Relaxed crystal structures

Cr7Re6 (R-3m), relaxed in PBEsol:
{"group": "R-3m", "cell": {"a": 4.672, "c": 26.172}, "sites": [["Cr", "3a", 0, 0, 0], ["Cr", "18h", 0.1658, 0.8342, 0.7425], ["Re", "6c", 0, 0, 0.1668], ["Re", "6c", 0, 0, 0.3479], ["Re", "6c", 0, 0, 0.4523]]}
